Relaxed structures: Si0.90625Ge0.09375/Si on Si0.75Ge0.25(110)

Each layer is strained to the substrate's lattice, and an alloy is one quasirandom cell.

Bulk Si0.90625Ge0.09375, strained in its (110) plane (3 Ge and 29 Si atoms), relaxed in r2SCAN+rVV10:
32
Lattice="7.7584 0 0 0 10.972 0 0 0 7.6846" pbc="T T T"
Si 3.883 0.001 0.964
Si 7.756 0.006 0.968
Si 1.936 4.113 0.964
Si 5.822 4.107 0.968
Si -0.001 5.473 0.965
Si 3.879 5.453 0.989
Si 1.937 9.629 0.989
Si 5.823 9.606 0.965
Si 0 1.385 2.878
Si 3.879 1.384 2.878
Si 1.936 2.74 2.878
Si 5.822 2.734 2.882
Si 0.003 6.857 2.878
Si 3.876 6.855 2.878
Si 1.939 8.227 2.881
Si 5.819 8.205 2.858
Si 0.021 0.027 4.795
Si 3.859 0.022 4.799
Si 1.936 4.113 4.799
Si 5.822 4.107 4.796
Si 3.882 5.458 4.775
Si 7.754 5.479 4.799
Si 1.936 9.63 4.774
Ge 5.823 9.608 4.798
Si 0.004 1.38 6.728
Si 3.875 1.379 6.728
Si 1.94 2.745 6.728
Si 5.819 2.739 6.724
Ge 3.901 6.835 6.728
Si 7.738 6.836 6.728
Ge 1.914 8.248 6.724
Si 5.843 8.225 6.748

A superlattice of the two layers (6 Ge and 122 Si atoms), relaxed in r2SCAN:
128
Lattice="7.7584 0 0 0 10.972 0 0 0 30.6612" pbc="T T T"
Si 1.94 4.121 0.957
Si 5.818 4.123 0.962
Si 0.002 5.481 0.962
Si 3.877 5.482 0.955
Si 1.94 9.602 0.959
Si 5.818 9.602 0.958
Si 0.001 10.963 0.963
Si 3.879 10.965 0.967
Si 0.003 1.386 2.865
Si 3.877 1.385 2.874
Si 1.938 2.746 2.871
Si 5.821 2.738 2.87
Si 0.003 6.856 2.879
Si 3.876 6.855 2.87
Si 1.939 8.226 2.874
Si 5.819 8.204 2.853
Si 0.021 0.034 4.788
Si 3.859 0.026 4.796
Si 1.935 4.112 4.796
Si 5.822 4.103 4.79
Si 3.883 5.455 4.765
Si 7.753 5.476 4.796
Si 1.936 9.634 4.764
Ge 5.823 9.613 4.792
Si 0.004 1.382 6.723
Si 3.875 1.381 6.725
Si 1.94 2.746 6.724
Si 5.818 2.739 6.72
Ge 3.902 6.835 6.718
Si 7.737 6.836 6.723
Ge 1.913 8.249 6.715
Si 5.844 8.228 6.741
Si 3.882 0.002 8.644
Si 7.756 0.007 8.647
Si 1.936 4.114 8.644
Si 5.822 4.107 8.647
Si 7.757 5.474 8.645
Si 5.823 9.608 8.645
Si 3.879 5.454 8.666
Si 1.937 9.629 8.666
Si 5.819 8.207 10.538
Si 0 1.386 10.557
Si 3.879 1.385 10.557
Si 1.936 2.742 10.557
Si 5.822 2.735 10.56
Si 0.002 6.858 10.557
Si 3.876 6.856 10.557
Si 1.939 8.228 10.559
Si 0.022 0.029 12.474
Si 3.858 0.023 12.477
Si 1.936 4.115 12.477
Si 5.822 4.108 12.473
Si 3.882 5.459 12.454
Si 7.754 5.479 12.476
Si 1.936 9.63 12.454
Ge 5.823 9.61 12.481
Si 0.005 1.383 14.405
Si 3.874 1.382 14.403
Si 1.94 2.749 14.406
Si 5.818 2.74 14.4
Ge 3.901 6.834 14.411
Si 7.737 6.834 14.406
Ge 1.913 8.248 14.406
Si 5.844 8.225 14.432
Si 3.883 0.003 16.322
Si 7.755 0.012 16.33
Si 1.935 4.111 16.332
Si 5.822 4.102 16.331
Si 7.755 5.473 16.328
Si 5.824 9.61 16.332
Si 3.881 5.451 16.359
Si 1.936 9.633 16.354
Si 3.882 1.375 18.24
Si 7.756 1.376 18.249
Si 1.938 2.733 18.243
Si 5.821 2.735 18.248
Si -0.001 6.863 18.236
Si 3.88 6.862 18.245
Si 1.939 8.225 18.243
Si 5.819 8.225 18.241
Si 1.94 4.12 20.151
Si 5.818 4.123 20.153
Si 0.001 5.483 20.15
Si 3.879 5.484 20.158
Si 1.94 9.601 20.158
Si 5.818 9.602 20.155
Si 0 10.962 20.155
Si 3.879 10.964 20.151
Si 0 1.375 22.064
Si 3.879 1.375 22.063
Si 1.94 2.738 22.063
Si 5.819 2.738 22.063
Si 0 6.861 22.065
Si 3.879 6.861 22.07
Si 1.94 8.223 22.069
Si 5.819 8.222 22.066
Si 1.94 4.118 23.976
Si 5.819 4.118 23.977
Si 0 5.48 23.976
Si 3.879 5.479 23.978
Si 1.94 9.605 23.978
Si 5.819 9.604 23.976
Si 0 10.967 23.977
Si 3.879 10.967 23.976
Si 0 1.376 25.888
Si 3.879 1.376 25.888
Si 1.94 2.737 25.888
Si 5.819 2.737 25.889
Si 0 6.861 25.888
Si 3.879 6.861 25.888
Si 1.94 8.223 25.889
Si 5.819 8.223 25.887
Si 1.94 4.117 27.801
Si 5.819 4.117 27.801
Si 0 5.48 27.801
Si 3.879 5.479 27.799
Si 1.94 9.605 27.799
Si 5.819 9.605 27.796
Si 0 10.967 27.8
Si 3.88 10.967 27.8
Si -0.001 1.373 29.713
Si 3.88 1.374 29.715
Si 1.94 2.734 29.712
Si 5.819 2.737 29.714
Si 0 6.863 29.712
Si 3.88 6.863 29.707
Si 1.94 8.224 29.709
Si 5.819 8.225 29.706
